Relaxed structures: Cmcm ZrSi2(010) on Fm-3m GeTe(100)

5 cells of ZrSi2(010) on 4 of GeTe(100), with [201] along [011]; the film is strained by +2.6% and +2.1% in the plane and −1.5% along its normal. The learned potential PET-MAD placed the film on the substrate, for up to three pairs of terminations. DFT then relaxed up to 6 Å on each side of the interface, with the rest of the substrate held and the rest of the film rigid, and the same atoms of each slab alone.

The interface (32 Ge, 40 Si, 32 Te and 20 Zr atoms), relaxed in r2SCAN+rVV10:
124
Lattice="8.4071 0 0 0 8.4071 0 0 0 50.4" pbc="T T F"
Te 0.001 4.084 7.302
Te 4.204 4.084 7.302
Te 0.001 8.287 7.302
Te 4.204 8.287 7.302
Ge 2.103 2.269 7.474
Ge 6.306 2.269 7.474
Ge 2.103 6.472 7.474
Ge 6.306 6.472 7.474
Ge 4.2 0.091 10.137
Ge 8.403 0.091 10.137
Ge 4.2 4.295 10.137
Ge 8.403 4.295 10.137
Te 2.103 2.001 10.256
Te 6.306 2.001 10.256
Te 2.103 6.205 10.256
Te 6.306 6.205 10.256
Te 0 0 13.279
Te 4.204 0 13.279
Ge 2.102 2.102 13.279
Ge 6.305 2.102 13.279
Te 0 4.204 13.279
Te 4.204 4.204 13.279
Ge 2.102 6.305 13.279
Ge 6.305 6.305 13.279
Ge 0 0 16.251
Ge 4.204 0 16.251
Te 2.102 2.102 16.251
Te 6.305 2.102 16.251
Ge 0 4.204 16.251
Ge 4.204 4.204 16.251
Te 2.102 6.305 16.251
Te 6.305 6.305 16.251
Te 0 0 19.224
Te 4.204 0 19.224
Ge 2.102 2.102 19.224
Ge 6.305 2.102 19.224
Te 0 4.204 19.224
Te 4.204 4.204 19.224
Ge 2.102 6.305 19.224
Ge 6.305 6.305 19.224
Ge 0 0 22.196
Ge 4.204 0 22.196
Te 2.102 2.102 22.196
Te 6.305 2.102 22.196
Ge 0 4.204 22.196
Ge 4.204 4.204 22.196
Te 2.102 6.305 22.196
Te 6.305 6.305 22.196
Ge 6.274 6.604 24.913
Ge 2.074 2.337 24.989
Ge 6.172 2.256 24.992
Ge 1.968 6.449 24.995
Te 0.005 0.011 25.137
Te 4.201 0.034 25.11
Te 0.013 4.217 25.087
Te 4.196 4.205 25.1
Te 6.297 5.933 27.786
Te 6.328 1.738 28.553
Te 2.108 5.98 28.571
Ge 7.749 7.859 29.023
Ge 4.4 7.379 29.145
Te 2.04 1.726 29.222
Ge 8.277 4.625 29.24
Ge 4.914 3.944 29.26
Zr 4.572 0.985 31.023
Zr 7.948 2.59 31.032
Zr 2.871 4.327 31.045
Zr 6.264 5.986 30.999
Zr 1.236 7.644 31.022
Si 7.116 0.1 31.68
Si 3.742 6.856 31.728
Si 5.404 3.472 31.765
Si 0.376 5.114 31.778
Si 2.06 1.793 31.924
Si 6.262 1.775 33.246
Si 4.569 5.149 33.229
Si 7.932 6.848 33.21
Si 2.892 0.084 33.334
Si 1.225 3.479 33.37
Zr 7.095 4.301 34.027
Zr 5.417 7.677 34.021
Zr 0.367 0.948 34.077
Zr 3.748 2.621 34.084
Zr 2.051 5.991 34.056
Si 7.1 0.105 36.178
Si 4.574 0.945 36.173
Si 2.055 1.786 36.178
Si 7.937 2.626 36.173
Si 5.418 3.468 36.178
Si 2.893 4.307 36.173
Si 0.374 5.149 36.178
Si 6.256 5.989 36.173
Si 3.737 6.83 36.178
Si 1.212 7.67 36.173
Zr 2.893 0.105 38.292
Zr 6.256 1.787 38.292
Zr 1.212 3.468 38.292
Zr 4.575 5.15 38.292
Zr 7.938 6.831 38.292
Si 0.372 0.945 39.06
Si 3.735 2.626 39.06
Si 7.098 4.307 39.06
Si 2.054 5.989 39.06
Si 5.417 7.67 39.06
Si 4.577 0.945 40.605
Si 7.939 2.626 40.605
Si 2.895 4.308 40.605
Si 6.258 5.989 40.605
Si 1.214 7.671 40.605
Zr 7.097 0.102 41.317
Zr 2.053 1.784 41.317
Zr 5.416 3.465 41.317
Zr 0.371 5.146 41.317
Zr 3.734 6.828 41.317
Si 2.892 0.108 43.456
Si 0.374 0.935 43.459
Si 6.254 1.79 43.456
Si 3.737 2.617 43.459
Si 1.21 3.471 43.456
Si 7.1 4.298 43.459
Si 4.573 5.153 43.456
Si 2.055 5.98 43.459
Si 7.936 6.834 43.456
Si 5.418 7.661 43.459

The strained slab of Cmcm ZrSi2(010) alone (40 Si and 20 Zr atoms), relaxed in r2SCAN+rVV10:
60
Lattice="8.4071 0 0 0 8.4071 0 0 0 25.6" pbc="T T F"
Zr 4.475 0.999 6.664
Zr 7.838 2.68 6.664
Zr 2.794 4.361 6.664
Zr 6.157 6.043 6.664
Zr 1.113 7.724 6.664
Si 6.997 0.158 6.98
Si 1.953 1.839 6.98
Si 5.316 3.521 6.98
Si 0.272 5.202 6.98
Si 3.635 6.883 6.98
Si 2.795 0.158 8.68
Si 6.158 1.839 8.68
Si 1.113 3.521 8.68
Si 4.476 5.202 8.68
Si 7.839 6.883 8.68
Zr 0.273 0.999 9.538
Zr 3.636 2.68 9.538
Zr 6.999 4.361 9.538
Zr 1.954 6.043 9.538
Zr 5.317 7.724 9.538
Si 7 0.157 11.637
Si 4.475 0.997 11.631
Si 1.956 1.839 11.637
Si 7.838 2.678 11.631
Si 5.319 3.52 11.637
Si 2.793 4.36 11.631
Si 0.275 5.202 11.637
Si 6.156 6.041 11.631
Si 3.637 6.883 11.637
Si 1.112 7.723 11.631
Zr 2.794 0.158 13.75
Zr 6.157 1.839 13.75
Zr 1.113 3.521 13.75
Zr 4.476 5.202 13.75
Zr 7.838 6.884 13.75
Si 0.273 0.997 14.518
Si 3.636 2.678 14.518
Si 6.999 4.36 14.518
Si 1.955 6.041 14.518
Si 5.317 7.723 14.518
Si 4.477 0.998 16.063
Si 7.84 2.679 16.063
Si 2.796 4.36 16.063
Si 6.159 6.042 16.063
Si 1.114 7.723 16.063
Zr 6.998 0.155 16.775
Zr 1.954 1.836 16.775
Zr 5.316 3.517 16.775
Zr 0.272 5.199 16.775
Zr 3.635 6.88 16.775
Si 2.792 0.161 18.915
Si 0.275 0.988 18.917
Si 6.155 1.842 18.915
Si 3.637 2.669 18.917
Si 1.111 3.524 18.915
Si 7 4.351 18.917
Si 4.473 5.205 18.915
Si 1.956 6.032 18.917
Si 7.836 6.886 18.915
Si 5.319 7.714 18.917

The interface (32 Ge, 40 Si, 32 Te and 20 Zr atoms), relaxed in r2SCAN+rVV10:
124
Lattice="8.4071 0 0 0 8.4071 0 0 0 50.4" pbc="T T F"
Te 0.001 4.084 7.283
Te 4.204 4.084 7.283
Te 0.001 8.287 7.283
Te 4.204 8.287 7.283
Ge 2.103 2.269 7.455
Ge 6.306 2.269 7.455
Ge 2.103 6.472 7.455
Ge 6.306 6.472 7.455
Ge 4.2 0.091 10.118
Ge 8.403 0.091 10.118
Ge 4.2 4.295 10.118
Ge 8.403 4.295 10.118
Te 2.103 2.001 10.237
Te 6.306 2.001 10.237
Te 2.103 6.205 10.237
Te 6.306 6.205 10.237
Te 0 0 13.26
Te 4.204 0 13.26
Ge 2.102 2.102 13.26
Ge 6.305 2.102 13.26
Te 0 4.204 13.26
Te 4.204 4.204 13.26
Ge 2.102 6.305 13.26
Ge 6.305 6.305 13.26
Ge 0 0 16.232
Ge 4.204 0 16.232
Te 2.102 2.102 16.232
Te 6.305 2.102 16.232
Ge 0 4.204 16.232
Ge 4.204 4.204 16.232
Te 2.102 6.305 16.232
Te 6.305 6.305 16.232
Te 0 0 19.205
Te 4.204 0 19.205
Ge 2.102 2.102 19.205
Ge 6.305 2.102 19.205
Te 0 4.204 19.205
Te 4.204 4.204 19.205
Ge 2.102 6.305 19.205
Ge 6.305 6.305 19.205
Ge 0 0 22.177
Ge 4.204 0 22.177
Te 2.102 2.102 22.177
Te 6.305 2.102 22.177
Ge 0 4.204 22.177
Ge 4.204 4.204 22.177
Te 2.102 6.305 22.177
Te 6.305 6.305 22.177
Ge 2.151 1.901 25.018
Ge 6.296 1.912 25.028
Ge 2.087 6.076 25.028
Ge 6.322 6.103 25.021
Te 8.396 4.195 25.052
Te 4.201 8.4 25.056
Te 0.001 0.005 25.151
Te 4.203 4.198 25.168
Te 2.151 6.428 28.05
Te 6.254 2.064 28.134
Te 1.968 2.168 28.088
Te 6.384 6.291 28.103
Ge 8.405 8.144 28.152
Ge 4.131 3.792 28.419
Ge 4.232 0.029 28.594
Ge 0.031 4.275 28.626
Si 3.374 1.887 30.366
Si 6.742 3.438 30.436
Si 1.759 5.218 30.393
Si 5.132 6.839 30.43
Si 0.047 0.138 30.596
Zr 5.957 0.98 31.191
Zr 0.901 2.635 31.176
Zr 7.59 6.044 31.174
Zr 2.554 7.69 31.169
Zr 4.255 4.345 31.257
Si 4.25 0.134 33.273
Si 1.742 0.977 33.287
Si 7.616 1.822 33.296
Si 5.101 2.647 33.298
Si 2.558 3.493 33.301
Si 0.042 4.348 33.261
Si 5.946 5.186 33.309
Si 3.396 6.037 33.301
Si 0.891 6.853 33.29
Si 6.767 7.696 33.291
Zr 0.048 0.135 35.426
Zr 3.411 1.817 35.426
Zr 6.774 3.498 35.426
Zr 1.729 5.179 35.426
Zr 5.092 6.861 35.426
Si 5.934 0.974 36.194
Si 0.89 2.656 36.194
Si 4.253 4.337 36.194
Si 7.616 6.019 36.194
Si 2.571 7.7 36.194
Si 1.733 0.976 37.722
Si 5.096 2.657 37.722
Si 0.052 4.338 37.722
Si 3.415 6.02 37.722
Si 6.777 7.701 37.722
Zr 4.254 0.135 38.492
Zr 7.617 1.817 38.492
Zr 2.572 3.498 38.492
Zr 5.935 5.18 38.492
Zr 0.891 6.861 38.492
Si 0.05 0.135 40.632
Si 5.937 0.981 40.638
Si 3.413 1.817 40.632
Si 0.892 2.662 40.638
Si 6.776 3.498 40.632
Si 4.255 4.343 40.638
Si 1.732 5.179 40.632
Si 7.618 6.025 40.638
Si 5.095 6.861 40.632
Si 2.574 7.706 40.638
Zr 1.729 0.974 42.737
Zr 5.092 2.655 42.737
Zr 0.047 4.337 42.737
Zr 3.41 6.018 42.737
Zr 6.773 7.7 42.737
Si 4.25 0.132 43.207
Si 7.613 1.813 43.207
Si 2.569 3.495 43.207
Si 5.931 5.176 43.207
Si 0.887 6.858 43.207

The strained slab of Cmcm ZrSi2(010) alone (40 Si and 20 Zr atoms), relaxed in r2SCAN+rVV10:
60
Lattice="8.4071 0 0 0 8.4071 0 0 0 25.6" pbc="T T F"
Si 0.035 0.131 6.551
Si 3.398 1.813 6.551
Si 6.761 3.494 6.551
Si 1.717 5.176 6.551
Si 5.08 6.857 6.551
Zr 5.921 0.973 7.022
Zr 0.877 2.655 7.022
Zr 4.24 4.336 7.022
Zr 7.603 6.018 7.022
Zr 2.558 7.699 7.022
Si 4.244 0.135 9.126
Si 1.722 0.98 9.12
Si 7.607 1.816 9.126
Si 5.085 2.661 9.12
Si 2.563 3.497 9.126
Si 0.041 4.343 9.12
Si 5.926 5.179 9.126
Si 3.404 6.024 9.12
Si 0.881 6.86 9.126
Si 6.767 7.706 9.12
Zr 0.04 0.134 11.268
Zr 3.403 1.816 11.268
Zr 6.766 3.497 11.268
Zr 1.722 5.178 11.268
Zr 5.084 6.86 11.268
Si 5.926 0.973 12.036
Si 0.882 2.655 12.036
Si 4.245 4.336 12.036
Si 7.608 6.018 12.036
Si 2.563 7.699 12.036
Si 1.725 0.975 13.564
Si 5.088 2.656 13.564
Si 0.044 4.338 13.564
Si 3.407 6.019 13.564
Si 6.769 7.7 13.564
Zr 4.246 0.134 14.334
Zr 7.609 1.816 14.334
Zr 2.564 3.497 14.334
Zr 5.927 5.179 14.334
Zr 0.883 6.86 14.334
Si 0.042 0.134 16.474
Si 5.929 0.98 16.48
Si 3.405 1.816 16.474
Si 0.884 2.661 16.48
Si 6.768 3.497 16.474
Si 4.247 4.343 16.48
Si 1.724 5.178 16.474
Si 7.61 6.024 16.48
Si 5.087 6.86 16.474
Si 2.566 7.705 16.48
Zr 1.721 0.973 18.579
Zr 5.084 2.655 18.579
Zr 0.039 4.336 18.579
Zr 3.402 6.017 18.579
Zr 6.765 7.699 18.579
Si 4.242 0.131 19.049
Si 7.605 1.813 19.049
Si 2.561 3.494 19.049
Si 5.923 5.175 19.049
Si 0.879 6.857 19.049

The interface (32 Ge, 40 Si, 32 Te and 20 Zr atoms), relaxed in r2SCAN+rVV10:
124
Lattice="8.4071 0 0 0 8.4071 0 0 0 50.4" pbc="T T F"
Te 0.001 4.084 7.183
Te 4.204 4.084 7.183
Te 0.001 8.287 7.183
Te 4.204 8.287 7.183
Ge 2.103 2.269 7.355
Ge 6.306 2.269 7.355
Ge 2.103 6.472 7.355
Ge 6.306 6.472 7.355
Ge 4.2 0.091 10.017
Ge 8.403 0.091 10.017
Ge 4.2 4.295 10.017
Ge 8.403 4.295 10.017
Te 2.103 2.001 10.136
Te 6.306 2.001 10.136
Te 2.103 6.205 10.136
Te 6.306 6.205 10.136
Te 0 0 13.159
Te 4.204 0 13.159
Ge 2.102 2.102 13.159
Ge 6.305 2.102 13.159
Te 0 4.204 13.159
Te 4.204 4.204 13.159
Ge 2.102 6.305 13.159
Ge 6.305 6.305 13.159
Ge 0 0 16.131
Ge 4.204 0 16.131
Te 2.102 2.102 16.131
Te 6.305 2.102 16.131
Ge 0 4.204 16.131
Ge 4.204 4.204 16.131
Te 2.102 6.305 16.131
Te 6.305 6.305 16.131
Te 0 0 19.104
Te 4.204 0 19.104
Ge 2.102 2.102 19.104
Ge 6.305 2.102 19.104
Te 0 4.204 19.104
Te 4.204 4.204 19.104
Ge 2.102 6.305 19.104
Ge 6.305 6.305 19.104
Ge 0 0 22.076
Ge 4.204 0 22.076
Te 2.102 2.102 22.076
Te 6.305 2.102 22.076
Ge 0 4.204 22.076
Ge 4.204 4.204 22.076
Te 2.102 6.305 22.076
Te 6.305 6.305 22.076
Ge 1.87 6.326 24.848
Ge 6.075 2.127 24.852
Te 4.158 0.01 24.987
Te 4.15 4.171 24.995
Te 8.357 4.213 25.009
Ge 5.977 6.292 25.026
Te 8.356 8.373 24.997
Ge 1.774 2.088 25.05
Te 6.437 6.267 27.722
Te 2.282 2.055 27.764
Te 6.518 1.95 28.423
Te 2.321 6.169 28.457
Ge 0.542 4.018 28.744
Ge 4.757 8.252 28.657
Ge 0.368 0.361 28.911
Ge 4.546 4.618 28.89
Si 8.004 7.22 30.948
Si 3.172 0.638 31.047
Si 6.555 2.39 31
Si 3.903 3.051 31.018
Si 1.501 3.841 31.023
Si 7.286 4.812 30.99
Si 2.128 6.806 30.97
Si 5.592 8.046 31.01
Si 0.602 1.521 31.069
Si 4.972 5.67 31.078
Zr 0.607 5.603 33.048
Zr 7.27 0.57 33.069
Zr 5.583 3.908 33.142
Zr 3.925 7.271 33.126
Zr 2.24 2.222 33.17
Si 8.115 3.083 33.832
Si 3.087 4.751 33.847
Si 6.469 6.434 33.828
Si 1.385 8.112 33.849
Si 4.762 1.385 33.855
Si 0.558 1.388 35.385
Si 3.921 3.07 35.385
Si 7.284 4.751 35.385
Si 2.24 6.433 35.385
Si 5.603 8.114 35.385
Zr 3.079 0.548 36.155
Zr 6.442 2.23 36.155
Zr 1.398 3.911 36.155
Zr 4.761 5.592 36.155
Zr 8.123 7.274 36.155
Si 7.28 0.546 38.266
Si 4.761 1.388 38.272
Si 2.236 2.228 38.266
Si 8.124 3.069 38.272
Si 5.599 3.909 38.266
Si 3.08 4.751 38.272
Si 0.554 5.59 38.266
Si 6.443 6.432 38.272
Si 3.917 7.272 38.266
Si 1.398 8.114 38.272
Zr 0.555 1.39 40.36
Zr 3.918 3.071 40.36
Zr 7.281 4.753 40.36
Zr 2.236 6.434 40.36
Zr 5.599 8.116 40.36
Si 3.079 0.547 41.227
Si 6.441 2.229 41.227
Si 1.397 3.91 41.227
Si 4.76 5.591 41.227
Si 8.123 7.273 41.227
Si 7.276 0.549 42.916
Si 2.232 2.23 42.916
Si 5.595 3.912 42.916
Si 0.551 5.593 42.916
Si 3.914 7.274 42.916
Zr 4.755 1.389 43.22
Zr 8.118 3.07 43.22
Zr 3.073 4.752 43.22
Zr 6.436 6.433 43.22
Zr 1.392 8.114 43.22

The strained slab of Cmcm ZrSi2(010) alone (40 Si and 20 Zr atoms), relaxed in r2SCAN+rVV10:
60
Lattice="8.4071 0 0 0 8.4071 0 0 0 25.6" pbc="T T F"
Si 3.004 0.51 6.675
Si 0.484 1.35 6.681
Si 6.367 2.192 6.675
Si 3.847 3.031 6.681
Si 1.323 3.873 6.675
Si 7.21 4.713 6.681
Si 4.686 5.555 6.675
Si 2.165 6.394 6.681
Si 8.049 7.236 6.675
Si 5.528 8.076 6.681
Zr 7.209 0.51 8.858
Zr 2.165 2.191 8.858
Zr 5.527 3.873 8.858
Zr 0.483 5.554 8.858
Zr 3.846 7.236 8.858
Si 4.687 1.351 9.512
Si 8.05 3.032 9.512
Si 3.005 4.713 9.512
Si 6.368 6.395 9.512
Si 1.324 8.076 9.512
Si 0.484 1.351 11.082
Si 3.847 3.032 11.082
Si 7.209 4.714 11.082
Si 2.165 6.395 11.082
Si 5.528 8.077 11.082
Zr 3.004 0.511 11.852
Zr 6.367 2.192 11.852
Zr 1.323 3.873 11.852
Zr 4.686 5.555 11.852
Zr 8.049 7.236 11.852
Si 7.205 0.509 13.963
Si 4.686 1.35 13.969
Si 2.161 2.19 13.963
Si 8.049 3.032 13.969
Si 5.524 3.872 13.963
Si 3.005 4.713 13.969
Si 0.479 5.553 13.963
Si 6.368 6.395 13.969
Si 3.842 7.234 13.963
Si 1.323 8.076 13.969
Zr 0.48 1.352 16.057
Zr 3.843 3.034 16.057
Zr 7.206 4.715 16.057
Zr 2.162 6.397 16.057
Zr 5.524 8.078 16.057
Si 3.004 0.51 16.924
Si 6.367 2.191 16.924
Si 1.322 3.873 16.924
Si 4.685 5.554 16.924
Si 8.048 7.235 16.924
Si 7.202 0.511 18.613
Si 2.157 2.193 18.613
Si 5.52 3.874 18.613
Si 0.476 5.556 18.613
Si 3.839 7.237 18.613
Zr 4.68 1.351 18.916
Zr 8.043 3.033 18.916
Zr 2.999 4.714 18.916
Zr 6.362 6.396 18.916
Zr 1.317 8.077 18.916
